Relaxed surfaces of MgHg2Te3 (Cc)

Miller indices refer to the conventional cell with roughly a = 8.1 Å, b = 13.9 Å, c = 8.1 Å, beta = 109.6°. A slab's termination, or an adsorbate's site, needn't be the most stable one. Unless it was free, the lattice is the bulk crystal's, which may come from another functional.

A (010) slab (8 Hg, 4 Mg and 12 Te atoms), relaxed in r2SCAN+rVV10 with the first 8 atoms held:
24
Lattice="7.953 0 0 -2.6793 7.5113 0 0 0 25.8256" pbc="T T F"
Te -0.045 2.81 11.729
Hg 5.259 7.491 11.747
Hg 2.622 3.736 11.765
Te 2.592 6.565 11.783
Te -1.328 6.578 14.042
Mg 3.975 0.011 14.053
Te 3.94 2.788 14.089
Hg 6.604 3.75 14.056
Te 2.543 6.611 6.915
Te -0.174 2.848 7.006
Mg 7.582 0.227 7.768
Hg 2.225 3.986 7.768
Hg 1.429 7.445 9.331
Mg -1.295 3.736 9.376
Te 4.029 2.782 9.511
Te -1.297 6.52 9.472
Te 0.065 2.768 16.303
Te 2.661 6.523 16.261
Mg 2.69 3.734 16.436
Hg -2.575 7.423 16.474
Hg 3.599 0.269 18.025
Hg 6.236 3.993 18.03
Te 3.828 2.902 18.832
Te -1.444 6.614 18.895

A (010) slab (8 Hg, 4 Mg and 12 Te atoms), relaxed in r2SCAN+rVV10:
24
Lattice="7.953 0 0 -2.6793 7.5113 0 0 0 25.8684" pbc="T T F"
Te -0.021 2.825 6.926
Te 2.608 6.551 6.902
Hg 7.645 0.204 7.821
Mg 2.31 3.976 7.832
Hg 1.383 7.444 9.234
Hg -1.255 3.663 9.272
Te 4.024 2.752 9.582
Te -1.278 6.502 9.627
Te 0.022 2.75 11.719
Te 2.719 6.524 11.655
Mg -2.608 7.478 11.9
Hg 2.685 3.699 11.971
Hg 1.345 7.455 13.898
Mg -1.269 3.722 13.969
Te -1.318 6.506 14.15
Te 4.059 2.768 14.214
Te 0.061 2.746 16.241
Te 2.685 6.508 16.287
Hg 2.723 3.688 16.635
Hg -2.594 7.419 16.597
Mg 3.649 0.22 18.037
Hg 6.305 3.96 18.048
Te -1.361 6.58 18.942
Te 3.948 2.796 18.966

A (101) slab (20 Hg, 10 Mg and 30 Te atoms), relaxed in r2SCAN+rVV10 with the first 12 atoms held:
60
Lattice="13.0179 0 0 0 13.7645 0 0 0 23.5534" pbc="T T F"
Te 11.395 1.108 11.749
Te 4.886 5.774 11.749
Te 4.866 1.155 11.805
Hg 0.001 3.432 11.762
Hg 6.51 3.45 11.762
Te 11.375 5.727 11.805
Hg 0.005 8.024 11.777
Mg 6.516 8.027 11.795
Te 4.906 10.296 11.761
Te 11.415 10.35 11.761
Mg 0.007 12.62 11.795
Hg 6.514 12.623 11.777
Te 4.768 1.116 6.934
Te 11.277 5.766 6.934
Te 4.769 10.335 6.929
Te 11.278 10.312 6.929
Te 11.213 1.155 7.01
Te 4.704 5.727 7.01
Hg 6.039 3.439 7.782
Hg 12.548 3.444 7.782
Hg 6.039 8.014 7.795
Mg 12.566 8.04 7.773
Mg 6.057 12.607 7.773
Hg 12.547 12.633 7.795
Hg 3.376 1.127 9.346
Hg 9.885 5.755 9.346
Hg 3.358 10.334 9.336
Hg 9.867 10.313 9.336
Mg 9.811 1.144 9.416
Mg 3.302 5.739 9.416
Te 1.705 3.446 9.501
Te 8.214 3.436 9.501
Te 1.68 8.009 9.479
Te 8.188 12.638 9.479
Te 8.174 8.036 9.56
Te 1.665 12.611 9.56
Te 1.708 3.432 14.031
Te 8.217 3.45 14.031
Te 8.192 8.013 14.01
Te 1.683 12.634 14.01
Te 1.7 8.051 14.053
Te 8.209 12.596 14.053
Mg 3.301 1.141 14.174
Hg 9.884 1.139 14.182
Hg 3.375 5.744 14.182
Mg 9.81 5.741 14.174
Hg 3.404 10.343 14.195
Hg 9.913 10.304 14.195
Hg 6.051 3.402 15.757
Hg 12.56 3.481 15.757
Hg 6.069 8.018 15.798
Mg 12.599 8.048 15.78
Mg 6.091 12.599 15.78
Hg 12.578 12.629 15.798
Te 4.741 1.092 16.531
Te 11.25 5.791 16.531
Te 11.283 1.171 16.605
Te 4.774 5.712 16.605
Te 4.782 10.333 16.623
Te 11.291 10.314 16.623

A (13-3) slab (20 Hg, 10 Mg and 30 Te atoms), relaxed in r2SCAN+rVV10 with the first 12 atoms held:
60
Lattice="13.7605 0 0 -4.5772 12.9895 0 0 0 23.5734" pbc="T T F"
Hg 9.35 0.251 11.776
Te 7.017 1.857 11.774
Hg 1.712 2.424 11.782
Te -0.587 4.077 11.813
Hg 7.811 4.579 11.785
Te 5.531 6.244 11.787
Mg 0.197 6.745 11.767
Te -2.077 8.359 11.784
Mg 6.317 8.914 11.77
Te 4.032 10.512 11.776
Hg -1.349 11.086 11.794
Te -3.665 12.7 11.76
Te -0.699 4.033 6.926
Te 5.429 6.19 6.922
Te -2.21 8.334 6.92
Te 3.899 10.523 6.942
Te 6.889 1.877 7.013
Te -3.804 12.648 6.987
Mg -0.223 6.616 7.728
Hg 8.903 0.144 7.785
Hg 1.265 2.26 7.77
Mg 7.398 4.46 7.756
Hg 5.898 8.794 7.763
Hg -1.78 10.944 7.78
Hg 4.127 5.708 9.345
Hg 10.258 7.864 9.349
Mg 5.581 1.354 9.39
Hg 11.768 3.57 9.359
Hg 2.583 10.015 9.357
Mg 8.639 12.173 9.387
Te 10.96 0.831 9.514
Te 3.304 2.977 9.507
Te 9.39 5.149 9.497
Te 1.732 7.287 9.511
Te 0.252 11.655 9.522
Te 7.896 9.488 9.553
Te 3.322 2.981 14.049
Te 9.428 5.132 14.044
Te 1.73 7.302 14.02
Te 7.832 9.449 14.037
Te 10.941 0.822 14.052
Mg 5.589 1.341 14.149
Te 0.25 11.647 14.081
Mg 11.702 3.507 14.156
Hg 4.097 5.727 14.238
Hg 10.216 7.873 14.205
Hg 2.609 10.008 14.213
Hg 8.699 12.175 14.213
Hg 8.905 0.105 15.787
Hg 1.274 2.265 15.772
Hg 7.391 4.42 15.781
Hg -0.282 6.569 15.785
Mg 5.887 8.764 15.828
Mg -1.757 10.919 15.779
Te 6.886 1.819 16.562
Te -0.752 3.964 16.57
Te 5.427 6.185 16.648
Te -2.243 8.356 16.628
Te 3.904 10.484 16.64
Te -3.73 12.635 16.616

A (110) slab (8 Hg, 4 Mg and 12 Te atoms), relaxed in r2SCAN+rVV10 with the first 8 atoms held:
24
Lattice="7.9485 0 0 -1.3404 7.8614 0 0 0 26.6334" pbc="T T F"
Te 6.301 6.44 11.481
Hg 3.629 7.34 11.782
Te 4.97 2.192 12.583
Hg 2.303 3.081 12.894
Te 2.325 5.779 13.74
Hg -0.344 6.674 13.985
Te 0.995 1.507 14.844
Hg 6.273 2.39 15.08
Te 6.381 7.327 7.12
Hg 5.828 1.111 7.955
Te 5.123 3.73 8.091
Hg 2.715 4.412 9.206
Te 2.342 7.17 9.315
Mg 1.002 0.041 9.435
Te 0.902 2.703 10.477
Mg 6.27 3.798 10.606
Te 6.209 5.1 15.99
Mg 3.493 5.786 16.23
Te 4.603 0.725 16.777
Mg 2.073 1.932 17.404
Hg 0.11 5.699 17.944
Hg 6.702 0.556 18.361
Te 2.493 4.457 18.442
Te 1.111 0.217 19.466

A (22-1) slab (16 Hg, 8 Mg and 24 Te atoms), relaxed in r2SCAN+rVV10 with the first 18 atoms held:
48
Lattice="7.9485 0 0 1.2979 15.1897 0 0 0 27.5055" pbc="T T F"
Te 4.964 14.863 11.294
Hg 4.941 12.065 11.701
Te 7.608 11.129 11.806
Hg 7.608 8.336 12.259
Te 2.331 7.396 12.378
Mg 2.317 4.656 12.837
Te 4.92 3.689 12.984
Mg 4.969 0.944 13.407
Te 8.881 15.186 13.535
Hg 8.911 12.39 13.97
Te 3.633 11.491 14.14
Hg 3.635 8.691 14.533
Te 6.304 7.777 14.7
Hg 6.281 4.98 15.106
Te 1 4.044 15.211
Hg 1 1.251 15.664
Te 3.671 0.31 15.783
Mg 4.955 12.76 16.242
Te 7.778 10.438 7.094
Te 2.52 6.743 7.629
Te 5.089 3.104 8.123
Hg 5.414 10.687 8.197
Hg 8.091 7.868 8.34
Te 9.057 14.579 8.647
Hg 2.679 4.233 8.891
Hg 5.359 0.622 9.31
Mg 8.685 11.946 9.333
Te 3.298 10.703 9.773
Mg 3.541 7.877 9.947
Te 6.206 7.036 10.156
Hg 6.193 4.129 10.497
Te 0.957 3.295 10.8
Hg 0.861 0.359 11.034
Te 7.593 11.785 16.38
Te 2.244 7.982 16.865
Mg 7.609 9.032 16.896
Te 4.934 4.196 17.453
Hg 2.289 5.165 17.563
Hg 1.561 13.238 17.913
Te 7.496 0.723 18.033
Hg 4.605 1.343 18.296
Hg 4.047 9.532 18.305
Te 3.924 12.245 18.792
Mg 6.608 5.761 18.957
Te 6.409 8.463 19.301
Mg 1.387 2.073 19.668
Te 0.995 4.783 19.981
Te 3.515 0.806 20.662
